Relaxed surfaces of ZnOGa4N4 (Imm2)

Miller indices refer to the conventional cell with roughly a = 3.2 Å, b = 3.2 Å, c = 22.6 Å. A slab's termination, or an adsorbate's site, needn't be the most stable one. Unless it was free, the lattice is the bulk crystal's, which may come from another functional.

A (100) slab (28 Ga, 28 N, 7 O and 7 Zn atoms), relaxed in r2SCAN:
70
Lattice="3.1939 0 0 0 22.4998 0 0 0 23.5662" pbc="T T F"
N 1.597 10.199 6.794
N 1.597 5.675 6.982
N 1.597 14.602 6.984
N 1.597 19.072 6.954
O 1.597 1.317 7.109
Ga 0 9.333 7.105
Zn 0 0.258 7.249
Ga 0 4.818 7.213
Ga 0 13.747 7.162
Ga 0 18.217 7.184
Ga 1.597 6.895 8.513
N 0 7.963 8.522
Zn 1.597 11.192 8.499
Ga 1.597 15.797 8.545
Ga 1.597 20.285 8.496
N 0 21.341 8.502
Ga 1.597 2.422 8.589
N 0 3.467 8.621
O 0 12.527 8.63
N 0 16.857 8.583
N 1.597 10.158 10.143
O 1.597 1.324 10.197
Ga 0 4.654 10.211
N 1.597 5.742 10.179
Ga 0 9.094 10.177
Ga 0 13.595 10.209
N 1.597 14.661 10.195
Ga 0 18.059 10.193
N 1.597 19.145 10.165
Zn 0 22.408 10.163
Ga 1.597 2.376 11.783
N 0 3.463 11.783
Ga 1.597 6.878 11.783
N 0 7.954 11.783
Zn 1.597 11.159 11.783
O 0 12.545 11.783
Ga 1.597 15.819 11.783
N 0 16.905 11.783
Ga 1.597 20.292 11.783
N 0 21.369 11.783
O 1.597 1.324 13.369
Ga 0 4.654 13.355
N 1.597 5.742 13.387
Ga 0 9.094 13.389
N 1.597 10.158 13.423
Ga 0 13.595 13.357
N 1.597 14.661 13.371
Ga 0 18.059 13.374
N 1.597 19.145 13.401
Zn 0 22.408 13.404
N 0 3.467 14.945
O 0 12.527 14.936
Ga 1.597 2.422 14.978
N 0 7.963 15.044
Ga 1.597 15.797 15.021
N 0 16.857 14.983
Ga 1.597 6.895 15.054
Zn 1.597 11.192 15.067
Ga 1.597 20.285 15.07
N 0 21.341 15.064
Zn 0 0.258 16.318
Ga 0 4.818 16.354
Ga 0 13.747 16.404
Ga 0 18.217 16.382
O 1.597 1.317 16.457
Ga 0 9.333 16.461
N 1.597 5.675 16.585
N 1.597 14.602 16.582
N 1.597 19.072 16.612
N 1.597 10.199 16.772

A (101) slab (16 Ga, 16 N, 4 O and 4 Zn atoms), relaxed in r2SCAN with the first 16 atoms held:
40
Lattice="3.1939 0 0 -1.597 11.3637 0 0 0 26.1833" pbc="T T F"
Ga 0 4.122 10.804
N 1.597 5.188 10.956
Ga 0 8.547 11.436
N 1.597 9.61 11.587
Ga 1.597 1.697 12.079
N 0 2.75 12.23
Ga 1.597 6.108 12.708
N 0 7.172 12.86
Zn 1.597 10.419 13.323
O 1.597 0.448 13.522
Ga 0 3.669 13.981
N 1.597 4.735 14.133
Ga 0 8.094 14.612
N 1.597 9.157 14.764
Ga 1.597 1.244 15.256
N 0 2.297 15.406
Zn 0 0.241 7.213
O 1.597 1.28 7.241
Ga 0 4.748 7.838
N 1.597 5.648 7.754
N 1.597 9.975 8.21
Ga 0 9.029 8.43
Ga 1.597 2.183 8.866
N 0 3.208 9.033
Ga 1.597 6.522 9.513
N 0 7.605 9.654
Zn 1.597 10.914 10.167
O 1.597 0.869 10.304
Ga 1.597 5.705 15.908
N 0 6.749 16.033
Zn 1.597 9.914 16.556
O 0 11.288 16.592
Ga 0 3.204 17.216
N 1.597 4.254 17.308
N 1.597 8.751 18.034
Ga 0 7.772 18.06
Ga 1.597 0.919 18.231
N 0 1.743 18.526
Ga 1.597 5.439 18.873
N 0 6.222 19.235

A (1 1 10) slab (28 Ga, 28 N, 7 O and 7 Zn atoms), relaxed in r2SCAN with the first 30 atoms held:
70
Lattice="4.5274 0 0 0.0525 15.9582 0 0 0 23.7145" pbc="T T F"
N 3.401 4.819 10.241
N 3.411 7.999 10.229
N 3.422 11.179 10.217
Zn 4.559 12.72 10.162
Ga 4.517 0.087 10.296
N 3.39 1.64 10.253
Ga 4.527 3.258 10.275
Ga 4.538 6.439 10.264
Ga 4.548 9.62 10.254
O 3.432 14.514 10.361
N 1.116 0.034 11.848
N 1.127 3.214 11.836
N 1.137 6.394 11.825
Ga 2.274 8.015 11.85
N 1.148 9.574 11.813
Zn 2.285 11.114 11.757
Ga 2.253 1.652 11.871
Ga 2.264 4.833 11.86
Ga 2.295 14.439 11.892
O 1.158 12.909 11.957
N 3.38 1.608 13.432
N 3.39 4.788 13.42
Ga 4.527 6.409 13.446
N 3.401 7.968 13.409
Zn 4.538 9.509 13.353
N 3.422 14.387 13.444
Ga 4.506 0.047 13.467
Ga 4.517 3.228 13.456
Ga 4.548 12.834 13.487
O 3.411 11.303 13.553
N 3.533 14.381 6.834
N 3.394 4.864 7.03
N 3.414 8.036 7.035
N 3.428 11.207 7.023
Zn 4.282 0.01 7.163
O 3.451 1.751 7.23
Ga 4.369 12.785 7.244
Ga 4.347 3.36 7.33
Ga 4.325 6.476 7.266
Ga 4.333 9.634 7.269
Zn 2.275 14.337 8.283
N 1.165 3.236 8.644
Ga 2.272 4.878 8.634
N 1.153 6.421 8.627
Ga 2.275 8.043 8.616
N 1.168 9.609 8.623
Ga 2.288 11.221 8.608
N 1.193 12.807 8.599
O 1.129 0.167 8.728
Ga 2.257 1.678 8.709
N 1.135 0.004 15.047
N 1.107 3.182 15.045
N 1.107 6.351 15.024
Zn 2.305 7.848 15.017
Ga 2.232 1.634 15.094
Ga 2.23 4.817 15.101
Ga 2.288 11.229 15.127
N 1.183 12.79 15.058
Ga 2.295 14.399 15.097
O 1.224 9.683 15.168
Ga 4.298 0.03 16.422
Ga 4.256 3.234 16.433
Ga 4.334 9.598 16.389
Ga 4.353 12.799 16.44
Zn 4.339 6.268 16.456
N 3.393 1.591 16.63
N 3.467 11.195 16.633
N 3.456 14.378 16.64
N 3.268 4.736 16.713
O 3.55 8.055 16.665

A (011) slab (16 Ga, 16 N, 4 O and 4 Zn atoms), relaxed in r2SCAN with the first 16 atoms held:
40
Lattice="3.2087 0 0 1.6044 11.3627 0 0 0 26.0932" pbc="T T F"
N 1.604 5.946 10.741
Ga 3.209 4.799 10.903
N 1.604 1.524 11.368
Zn 3.209 0.487 11.516
N 3.209 8.381 12.008
Ga 1.604 7.236 12.171
N 3.209 3.959 12.636
Ga 1.604 2.81 12.799
O 1.604 10.682 13.294
Ga 3.209 9.659 13.44
N 1.604 6.395 13.903
Ga 3.209 5.248 14.066
N 1.604 1.972 14.531
Zn 3.209 0.936 14.678
N 3.209 8.83 15.17
Ga 1.604 7.685 15.333
O 1.604 9.764 6.764
Ga 3.209 9.171 7.378
N 1.604 5.5 7.605
Zn 3.209 0.478 7.691
Ga 3.209 4.611 7.962
N 1.604 1.153 8.098
N 3.209 8.006 8.849
Ga 1.604 6.841 8.964
N 3.209 3.469 9.486
Ga 1.604 2.306 9.586
O 1.604 10.234 10.248
Ga 3.209 9.297 10.328
N 3.209 4.411 15.823
Ga 1.604 3.278 15.921
O 1.604 11.132 16.495
Ga 3.209 10.091 16.646
N 1.604 6.825 17.097
Ga 3.209 5.728 17.271
Zn 3.209 1.401 17.662
N 1.604 2.378 17.743
Ga 1.604 8.324 18.29
N 3.209 9.257 18.367
Ga 1.604 3.918 18.859
N 3.209 4.839 18.991
